Relaxed surfaces of Hf3N4Li2 (P63/mmc)

Miller indices refer to the conventional cell with roughly a = 3.2 Å, c = 21.3 Å. A slab's termination, or an adsorbate's site, needn't be the most stable one. Unless it was free, the lattice is the bulk crystal's, which may come from another functional.

A (0001) slab (6 Hf, 4 Li and 8 N atoms), relaxed in r2SCAN:
18
Lattice="3.2056 0 0 -1.6028 2.7761 0 0 0 35.2041" pbc="T T F"
Li 1.603 0.925 7.413
N 0 1.851 8.393
Hf 0 0 9.562
N 1.603 0.925 10.833
Hf 0 1.851 12.235
N 1.603 0.925 13.634
Hf 0 0 14.87
N 0 1.851 16.091
Li 1.603 0.925 16.958
Li 0 1.851 18.246
N 1.603 0.925 19.113
Hf 0 0 20.334
N 0 1.851 21.57
Hf 1.603 0.925 22.969
N 0 1.851 24.371
Hf 0 0 25.642
N 1.603 0.925 26.811
Li 0 1.851 27.791
